Relaxed structures: P63/mcm Nb5N6(10-12) on P41212 SiO2(100)

1 cell of Nb5N6(10-12) on 2 of SiO2(100), with [1-210] along [010]; the film is strained by −0.3% and −4.7% in the plane and +1.9% along its normal. The learned potential PET-MAD placed the film on the substrate, for up to three pairs of terminations. DFT then relaxed up to 6 Å on each side of the interface, with the rest of the substrate held and the rest of the film rigid, and the same atoms of each slab alone.

The interface (48 N, 40 Nb, 64 O and 32 Si atoms), relaxed in r2SCAN+rVV10:
184
Lattice="4.9536 0 0 0 13.7105 0 0 0 46.08" pbc="T T F"
O 1.137 3.572 6.698
O 1.137 10.427 6.698
O 0.629 6.293 7.178
O 0.629 13.148 7.178
O 3.039 5.474 7.258
O 3.039 12.329 7.258
Si 1.492 4.84 7.461
Si 4.087 6.593 7.503
Si 1.492 11.696 7.461
Si 4.087 13.448 7.503
O 3.666 1.179 7.969
O 3.666 8.034 7.969
O 1.343 4.765 9.118
O 1.343 11.62 9.118
Si 3.437 1.758 9.494
Si 3.437 8.613 9.494
O 1.906 2.177 9.69
O 1.906 9.032 9.69
O 4.392 3.012 9.778
O 4.392 9.867 9.778
Si 0.978 3.47 10
Si 0.978 10.325 10
O 3.796 0.462 10.402
O 3.796 7.317 10.402
O 1.174 3.877 11.55
O 1.174 10.733 11.55
Si 3.989 0 11.945
Si 3.989 6.855 11.945
O 0.569 6.405 12.155
O 0.569 13.261 12.155
O 3.046 5.591 12.283
O 3.046 12.447 12.283
Si 1.513 5.141 12.493
Si 1.513 11.997 12.493
O 3.651 1.264 12.889
O 3.651 8.119 12.889
O 1.302 4.691 14.027
O 1.302 11.547 14.027
Si 3.441 1.714 14.422
Si 3.441 8.569 14.422
O 1.908 2.164 14.632
O 1.908 9.019 14.632
O 4.385 2.978 14.76
O 4.385 9.833 14.76
Si 0.964 3.428 14.97
Si 0.964 10.283 14.97
O 3.779 0.45 15.366
O 3.779 7.305 15.366
O 1.174 3.877 16.504
O 1.174 10.733 16.504
Si 3.989 0 16.899
Si 3.989 6.855 16.899
O 0.569 6.405 17.109
O 0.569 13.261 17.109
O 3.046 5.591 17.237
O 3.046 12.447 17.237
Si 1.513 5.141 17.447
Si 1.513 11.997 17.447
O 3.651 1.264 17.843
O 3.651 8.119 17.843
O 1.302 4.691 18.98
O 1.302 11.547 18.98
Si 3.441 1.714 19.376
Si 3.441 8.569 19.376
O 1.908 2.164 19.586
O 1.908 9.019 19.586
O 4.385 2.978 19.714
O 4.385 9.833 19.714
Si 0.964 3.428 19.924
Si 0.964 10.283 19.924
O 3.833 0.534 20.403
O 3.721 7.361 20.402
O 1.28 10.694 21.443
O 1.131 3.861 21.455
O 0.859 13.251 21.834
Si 4.245 13.657 21.848
Si 3.938 6.826 21.907
O 0.552 6.437 21.998
O 3.028 5.507 22.132
O 3.328 12.333 22.052
Si 1.468 5.156 22.343
Si 1.765 11.988 22.266
O 4.064 0.981 23.067
O 3.517 7.889 23.051
O 1.558 11.628 23.825
O 1.12 4.75 23.863
O 2.202 2.317 24.184
O 0.448 9.195 24.18
Si 3.594 1.546 24.511
Si 4.008 8.43 24.509
Si 1.234 3.435 24.811
Si 1.414 10.324 24.786
O 4.662 2.744 24.968
O 2.936 9.621 24.969
O 3.401 0.388 25.628
O 4.191 7.257 25.614
N 1.623 4.063 26.319
N 1.006 10.942 26.292
Nb 0.883 6.106 26.695
Nb 1.749 12.96 26.703
N 0.896 1.172 26.92
N 1.732 8.033 26.913
Nb 0.124 2.993 27.328
Nb 2.498 9.859 27.314
N 4.239 5.05 27.408
N 3.344 11.904 27.409
Nb 4.168 0.177 27.775
Nb 3.413 7.036 27.768
N 3.357 2.201 28.058
N 4.219 9.058 28.052
Nb 2.627 4.251 28.246
Nb 0.012 11.099 28.237
N 1.673 6.051 28.629
N 0.954 12.904 28.636
Nb 1.75 1.144 28.916
Nb 0.877 8.001 28.91
N 0.923 3.149 29.148
N 1.704 10.003 29.147
N 3.4 0.183 29.824
N 4.181 7.041 29.82
Nb 4.2 2.187 30.094
Nb 3.38 9.044 30.088
N 3.363 4.143 30.301
N 4.219 10.997 30.298
Nb 2.532 6.026 30.524
Nb 0.093 12.875 30.528
N 0.915 1.123 30.923
N 1.711 7.979 30.92
Nb 1.672 3.153 31.203
Nb 0.955 10.007 31.201
N 0.897 5.157 31.501
N 1.73 12.011 31.5
Nb 2.574 0.228 31.844
Nb 0.049 7.082 31.841
N 3.344 2.152 32.095
N 4.236 9.007 32.094
Nb 4.201 4.111 32.333
Nb 3.379 10.965 32.331
N 3.365 6.094 32.62
N 4.212 12.947 32.62
N 0.892 3.154 33.259
N 1.734 10.012 33.258
Nb 1.724 5.135 33.545
Nb 0.903 11.989 33.542
N 1.754 0.237 33.78
N 0.872 7.094 33.78
Nb 2.528 2.163 34.084
Nb 0.097 9.014 34.085
N 3.373 4.09 34.359
N 4.207 10.943 34.356
Nb 4.147 6.073 34.668
Nb 3.434 12.927 34.668
N 4.209 1.202 34.958
N 3.37 8.057 34.958
Nb 0.071 3.151 35.241
Nb 2.553 10.008 35.24
N 0.863 5.07 35.549
N 1.763 11.924 35.548
Nb 0.914 0.153 35.785
Nb 1.712 7.01 35.786
N 1.729 2.151 36.064
N 0.895 9.009 36.066
N 3.385 6.05 36.803
N 4.194 12.907 36.803
Nb 3.394 1.198 36.971
Nb 4.185 8.055 36.972
N 4.222 3.182 37.208
N 3.357 10.035 37.208
Nb 0.224 5.027 37.656
Nb 2.404 11.877 37.662
N 1.74 0.161 37.876
N 0.886 7.019 37.879
Nb 0.974 2.13 38.028
Nb 1.653 8.985 38.029
N 1.778 4.07 38.536
N 0.849 10.928 38.532
Nb 2.703 6.159 38.624
Nb 4.881 13.019 38.626
N 4.323 1.238 39.058
Nb 3.456 3.181 39.089
N 3.255 8.091 39.06
Nb 4.124 10.036 39.09
N 4.116 5.044 39.436
N 3.466 11.903 39.438

The strained slab of P63/mcm Nb5N6(10-12) alone (48 N and 40 Nb atoms), relaxed in r2SCAN+rVV10:
88
Lattice="4.9536 0 0 0 13.7105 0 0 0 26.88" pbc="T T F"
N 1.584 3.936 6.836
N 1.038 10.792 6.836
N 0.774 0.974 7.337
Nb 0.984 5.841 7.311
N 1.848 7.829 7.337
Nb 1.638 12.697 7.311
Nb 0.214 2.871 7.678
Nb 2.408 9.726 7.677
N 4.23 4.978 7.841
N 3.345 11.833 7.841
Nb 4.131 0.051 8.4
Nb 3.444 6.906 8.4
N 3.354 2.079 8.524
N 4.221 8.934 8.523
Nb 2.639 4.09 8.695
Nb 4.936 10.945 8.695
N 1.674 5.902 9.194
N 0.947 12.757 9.194
Nb 1.723 1.042 9.409
Nb 0.898 7.897 9.408
N 0.901 3.022 9.557
N 1.72 9.877 9.556
N 3.361 0.097 10.348
N 4.214 6.951 10.348
Nb 4.182 2.097 10.581
Nb 3.393 8.952 10.58
N 3.345 4.044 10.795
N 4.23 10.898 10.794
Nb 2.543 5.925 11.042
Nb 0.078 12.78 11.041
N 0.896 1.044 11.421
N 1.726 7.899 11.42
Nb 1.662 3.053 11.697
Nb 0.96 9.908 11.696
N 0.896 5.052 12.009
N 1.726 11.908 12.007
Nb 2.567 0.128 12.316
Nb 0.053 6.984 12.314
N 3.342 2.05 12.596
N 4.234 8.905 12.596
Nb 4.199 4.008 12.835
Nb 3.377 10.863 12.832
N 3.362 5.992 13.122
N 4.21 12.845 13.122
N 0.889 3.052 13.761
N 1.732 9.909 13.76
Nb 1.722 5.033 14.046
Nb 0.9 11.886 14.044
N 1.752 0.134 14.282
N 0.87 6.992 14.282
Nb 2.526 2.06 14.586
Nb 0.095 8.912 14.587
N 3.37 3.988 14.861
N 4.205 10.841 14.858
Nb 4.145 5.971 15.17
Nb 3.432 12.824 15.17
N 4.206 1.099 15.46
N 3.368 7.954 15.46
Nb 0.068 3.049 15.743
Nb 2.55 9.906 15.742
N 1.76 11.822 16.05
N 0.861 4.967 16.051
Nb 0.911 0.051 16.287
Nb 1.71 6.907 16.288
N 1.727 2.049 16.566
N 0.892 8.907 16.567
N 3.383 5.948 17.304
N 4.192 12.804 17.304
Nb 3.392 1.096 17.472
Nb 4.183 7.953 17.474
N 4.219 3.079 17.709
N 3.355 9.932 17.71
Nb 0.222 4.924 18.158
Nb 2.402 11.774 18.164
N 1.737 0.058 18.377
N 0.883 6.916 18.381
Nb 0.971 2.028 18.53
Nb 1.651 8.883 18.53
N 1.776 3.968 19.038
N 0.846 10.825 19.034
Nb 2.701 6.056 19.126
Nb 4.878 12.917 19.128
N 4.32 1.135 19.559
Nb 3.454 3.078 19.591
N 3.253 7.989 19.561
Nb 4.122 9.933 19.592
N 4.114 4.941 19.938
N 3.464 11.8 19.939

The interface (48 N, 40 Nb, 64 O and 32 Si atoms), relaxed in r2SCAN+rVV10:
184
Lattice="4.9536 0 0 0 13.7105 0 0 0 48" pbc="T T F"
O 3.676 0.324 6.854
O 3.676 7.179 6.854
Si 3.956 0.175 8.331
Si 3.956 7.031 8.331
O 0.573 6.581 8.8
O 0.573 13.436 8.8
O 3.128 5.717 9.113
O 3.128 12.572 9.113
O 3.649 1.395 9.4
Si 1.604 5.606 9.405
O 3.649 8.251 9.4
Si 1.604 12.461 9.405
O 1.16 4.533 10.453
O 1.16 11.389 10.453
Si 3.381 1.703 10.939
Si 3.381 8.559 10.939
O 1.815 2.079 11.173
O 1.815 8.934 11.173
O 4.274 2.967 11.419
O 4.274 9.822 11.419
Si 0.876 3.332 11.53
Si 0.876 10.187 11.53
O 3.744 0.414 11.852
O 3.744 7.269 11.852
O 1.174 3.877 13.004
O 1.174 10.733 13.004
Si 3.989 0 13.399
Si 3.989 6.855 13.399
O 0.569 6.405 13.609
O 0.569 13.261 13.609
O 3.046 5.591 13.737
O 3.046 12.447 13.737
Si 1.513 5.141 13.947
Si 1.513 11.997 13.947
O 3.651 1.264 14.342
O 3.651 8.119 14.342
O 1.302 4.691 15.48
O 1.302 11.547 15.48
Si 3.441 1.714 15.876
Si 3.441 8.569 15.876
O 1.908 2.164 16.086
O 1.908 9.019 16.086
O 4.385 2.978 16.214
O 4.385 9.833 16.214
Si 0.964 3.428 16.424
Si 0.964 10.283 16.424
O 3.779 0.45 16.819
O 3.779 7.305 16.819
O 1.174 3.877 17.957
O 1.174 10.733 17.957
Si 3.989 0 18.352
Si 3.989 6.855 18.352
O 0.569 6.405 18.563
O 0.569 13.261 18.563
O 3.046 5.591 18.691
O 3.046 12.447 18.691
Si 1.513 5.141 18.901
Si 1.513 11.997 18.901
O 3.651 1.264 19.296
O 3.651 8.119 19.296
O 1.302 4.691 20.434
O 1.302 11.547 20.434
Si 3.441 1.714 20.829
Si 3.441 8.569 20.829
O 1.908 2.164 21.039
O 1.908 9.019 21.039
O 4.385 2.978 21.168
O 4.385 9.833 21.168
Si 0.964 3.428 21.378
Si 0.964 10.283 21.378
O 3.778 0.497 21.823
O 3.711 7.441 21.952
O 1.173 3.876 22.901
O 1.287 10.678 22.897
O 0.828 13.248 23.162
O 0.678 6.451 23.299
Si 4.22 13.651 23.265
Si 4.06 6.808 23.398
O 3.13 5.495 23.589
O 3.288 12.352 23.564
Si 1.714 12.014 23.688
Si 1.554 5.18 23.765
O 4.102 1.007 24.457
O 3.849 7.718 24.726
O 1.331 11.693 25.216
O 2.18 2.496 25.261
O 1.139 4.891 25.298
Si 3.532 1.73 25.778
O 1.968 9.129 25.771
Si 1.222 3.493 26.113
Si 3.446 8.511 26.076
O 4.432 9.878 26.126
Si 1.05 10.407 26.118
O 4.648 2.892 26.285
N 3.245 0.925 27.206
O 1.919 3.763 27.531
O 1.145 10.908 27.632
N 3.639 7.911 27.676
Nb 4.466 9.804 28.445
Nb 3.641 2.836 28.498
N 4.471 4.849 28.66
N 3.622 11.74 28.676
Nb 2.984 13.635 28.839
Nb 0.08 6.819 28.886
N 1.073 8.732 29.097
N 2.054 1.893 29.382
Nb 1.212 3.889 29.556
Nb 1.926 10.756 29.557
N 1.923 5.903 29.768
N 1.227 12.795 29.767
Nb 2.747 7.801 29.877
Nb 0.499 1.004 30.115
N 4.469 2.876 30.416
N 3.615 9.729 30.384
Nb 3.623 4.855 30.651
Nb 4.469 11.714 30.665
N 4.437 6.825 30.859
N 3.671 13.665 30.887
N 1.979 3.915 31.587
N 1.16 10.748 31.579
Nb 1.155 5.912 31.825
Nb 1.997 12.752 31.843
N 2.025 7.849 32.024
N 1.125 1.006 32.094
Nb 0.313 2.94 32.33
Nb 2.808 9.72 32.288
N 4.46 4.86 32.689
N 3.641 11.685 32.683
Nb 4.397 0.002 32.958
Nb 3.695 6.863 32.951
N 3.626 2.021 33.264
N 4.465 8.868 33.252
Nb 2.78 3.95 33.568
Nb 0.356 10.796 33.566
N 2.016 5.867 33.852
N 1.125 12.723 33.853
Nb 1.982 0.971 34.091
Nb 1.16 7.826 34.089
N 1.145 2.954 34.378
N 1.993 9.807 34.378
N 3.626 0.015 35.017
N 4.468 6.872 35.016
Nb 4.458 1.995 35.303
Nb 3.637 8.849 35.3
N 3.606 3.954 35.538
N 4.488 10.807 35.538
Nb 2.831 5.874 35.843
Nb 0.309 12.733 35.842
N 1.153 0.95 36.117
N 1.988 7.803 36.114
Nb 1.927 2.933 36.426
Nb 1.214 9.787 36.426
N 1.15 4.917 36.717
N 1.989 11.772 36.716
Nb 2.805 0.011 36.999
Nb 0.333 6.868 36.998
N 3.597 1.93 37.307
N 4.497 8.784 37.306
Nb 4.446 3.87 37.544
Nb 3.648 10.724 37.544
N 3.629 5.869 37.824
N 4.463 12.722 37.822
N 1.166 2.91 38.561
N 1.975 9.767 38.561
Nb 1.965 4.915 38.73
Nb 1.175 11.769 38.729
N 2.002 0.042 38.966
N 1.137 6.895 38.966
Nb 2.958 1.887 39.414
Nb 0.184 8.737 39.42
N 3.62 3.879 39.637
N 4.474 10.731 39.634
Nb 4.388 5.845 39.787
Nb 3.708 12.701 39.786
N 4.512 0.93 40.294
N 3.583 7.788 40.29
Nb 0.483 3.019 40.382
Nb 2.661 9.879 40.384
Nb 1.236 0.041 40.847
N 1.036 4.951 40.818
Nb 1.904 6.896 40.848
N 2.103 11.808 40.816
N 1.896 1.904 41.194
N 1.247 8.763 41.196
